Relaxed structures: AlP0.25Sb0.75/GaAs0.5Sb0.5 on InP(001)

Each layer is strained to the substrate's lattice, and an alloy is one quasirandom cell.

A superlattice of the two layers (Al24As14Ga24P6Sb28), relaxed in r2SCAN:
96
Lattice="8.3226 0 0 0 8.3226 0 0 0 35.8281" pbc="T T T"
Al 0.014 4.166 0.544
Al 0.113 0.008 0.719
Al 4.15 4.019 0.678
Al 4.016 0.121 0.849
Sb 6.273 0.038 2.244
P 2.017 0.056 2.219
Sb 2.031 4.141 2.22
Sb 6.292 4.116 2.202
Al 2.061 6.409 3.613
Al 1.916 1.954 3.732
Al 6.24 6.231 3.758
Al 6.424 2.082 3.877
Sb 4.137 2.066 5.21
P 0.043 2.054 5.265
Sb 0.031 6.254 5.308
Sb 4.113 6.264 5.295
Al 0.003 0.173 6.746
Al 0.027 3.975 6.723
Al 4.136 4.118 6.843
Al 4.161 0.049 6.869
Sb 2.049 0.091 8.409
Sb 6.275 0.092 8.408
Sb 2.047 4.061 8.412
Sb 6.271 4.072 8.407
Al 2.055 6.237 9.85
Al 6.264 6.26 9.888
Al 2.077 2.076 10.151
Al 6.239 2.056 10.175
P 4.13 2.05 11.463
P 0.024 2.051 11.462
Sb 0.022 6.266 11.479
Sb 4.135 6.265 11.467
Al 0.007 3.998 12.836
Al 0.138 0.161 12.947
Al 4.149 3.982 12.861
Al 4.005 0.178 12.971
P 2.052 0.116 14.421
Sb 6.249 0.089 14.393
Sb 6.256 4.065 14.448
Sb 2.062 4.108 14.458
Al 2.073 6.43 15.772
Al 6.237 6.267 15.884
Al 1.941 1.952 16.007
Al 6.396 2.04 16.134
Sb 0.021 6.278 17.434
Sb 4.133 6.296 17.45
P 0.03 2.023 17.485
Sb 4.145 2.038 17.512
Ga 8.295 4.015 18.843
Ga 0 0.123 18.964
Ga 4.221 4.175 18.994
Ga 4.163 8.319 19.119
As 6.3 4.13 20.339
As 2.037 0.037 20.428
As 6.288 0.028 20.408
Sb 2.048 4.139 20.455
Ga 6.356 6.234 21.721
Ga 6.257 2.084 21.812
Ga 2.075 1.974 21.946
Ga 1.956 6.362 21.854
As 4.203 2.041 23.254
As 8.288 2.054 23.264
Sb 4.193 6.265 23.253
As 8.277 6.276 23.269
Ga 8.314 4.161 24.594
Ga 8.223 0.01 24.694
Ga 4.165 4.042 24.68
Ga 4.275 0.104 24.781
Sb 2.059 0.034 26.23
As 6.279 0.044 26.212
Sb 2.049 4.123 26.219
Sb 6.269 4.134 26.219
Ga 6.244 6.362 27.631
Ga 6.344 1.977 27.745
Ga 2.085 6.235 27.756
Ga 1.964 2.082 27.867
As 8.271 2.043 29.287
Sb 4.198 2.054 29.282
Sb 4.211 6.274 29.279
Sb 8.279 6.262 29.268
Ga 8.196 4.053 30.718
Ga 8.316 0.09 30.803
Ga 4.316 4.16 30.82
Ga 4.163 0.006 30.906
As 2.048 0.036 32.224
As 6.272 0.025 32.237
Sb 2.063 4.143 32.176
As 6.288 4.133 32.304
Ga 1.982 6.333 33.619
Ga 6.341 6.288 33.63
Ga 2.075 2.008 33.702
Ga 6.251 2.03 33.703
As 0.019 2.036 35.096
As 4.141 2.016 35.094
As 0.019 6.297 35.091
Sb 4.144 6.281 35.122
